Relaxed point defects in Mg3Si2 (P4/mbm)

Each is one defect in a periodic cell, named by the atoms that it adds and removes. Nearby atoms may have rearranged, and its site needn't be the most stable one. Unless it was free, the lattice is the bulk crystal's, which may come from another functional.

One interstitial C atom (CMg48Si32), relaxed in r2SCAN with the lattice free:
81
Lattice="-6.9125 -6.9092 -8.003 -6.8971 6.8938 -8.0031 -0.0307 -27.6061 -16.006" pbc="T T T"
Si -11.23 -28.418 -28.023
Mg -9.137 -28.761 -26.102
Mg -9.181 -21.939 -26.007
Mg -11.654 -19.564 -25.992
Mg -10.378 -24.184 -24.089
Si -7.786 -30.217 -24.038
Mg -6.95 -27.616 -23.953
Si -7.769 -23.355 -24.032
Mg -6.962 -20.727 -23.987
Si -9.569 -19.903 -24.011
Mg -5.747 -29.85 -22.003
Mg -8.198 -25.385 -22.003
Mg -5.703 -22.959 -22.003
Mg -9.169 -21.983 -22.003
Mg -8.182 -18.463 -22.003
Mg -9.184 -15.065 -22.003
Mg -6.95 -27.616 -20.053
Si -4.322 -28.454 -20.009
Si -6.136 -25.006 -19.982
Si -7.769 -23.355 -19.974
Mg -6.962 -20.727 -20.019
Si -6.14 -18.076 -19.962
Si -7.771 -16.414 -19.968
Si -11.193 -14.654 -19.982
Mg -3.51 -24.187 -19.94
Si -9.549 -12.99 -19.937
Mg -10.362 -10.38 -19.917
Mg -5.704 -22.918 -18.017
Mg -4.752 -19.533 -18.019
Mg -8.156 -18.512 -17.99
Mg -5.717 -15.989 -17.982
Mg -9.166 -8.136 -17.999
Mg -11.639 -5.761 -18.014
Mg -9.122 -14.958 -17.903
Mg -8.147 -11.7 -17.863
Mg -3.459 -24.142 -16.098
Si -2.652 -19.884 -16.066
Si -4.296 -21.548 -16.021
Si -6.083 -18.122 -16.021
Si -7.732 -16.481 -16.006
Si -4.325 -14.632 -15.957
Si -6.045 -11.153 -16.035
Si -7.721 -9.508 -16.049
Si -11.204 -7.757 -15.994
Mg -6.912 -6.913 -15.971
Si -9.555 -6.105 -16.012
Mg -6.944 -13.808 -15.643
Mg -4.663 -19.508 -14
Mg -5.61 -16.208 -14
Mg -4.556 -12.444 -14
Mg -7.949 -11.246 -14
Mg -5.613 -9.105 -14
Mg -9.139 -8.132 -14
Mg -8.171 -4.7 -14
Mg -9.241 -1.563 -14
Mg -11.785 1.249 -14
Mg -6.944 -13.808 -12.357
Si -9.512 0.811 -12.371
Si -4.325 -14.632 -12.042
Si -2.657 -12.994 -11.992
Si -6.045 -11.153 -11.965
Si -7.721 -9.508 -11.951
Mg -6.912 -6.913 -12.029
Si -6.068 -4.318 -11.979
Si -7.717 -2.678 -11.994
Mg -3.444 -10.339 -11.902
Mg -8.132 2.103 -10.137
Mg -5.689 -9.115 -9.982
Mg -4.736 -5.729 -9.981
Mg -8.141 -4.709 -10.01
Mg -5.702 -2.186 -10.018
Mg -3.495 -10.384 -8.06
Si -4.303 -7.706 -7.98
Si -6.125 -4.273 -8.038
Mg -3.471 -3.471 -7.961
Si -6.106 2.6 -8.018
Si -2.615 -6.083 -7.626
C -1.591 -6.417 -5.997
Mg -4.678 1.237 -5.997
Mg -3.471 -3.471 -4.033
Si -2.643 0.804 -3.985
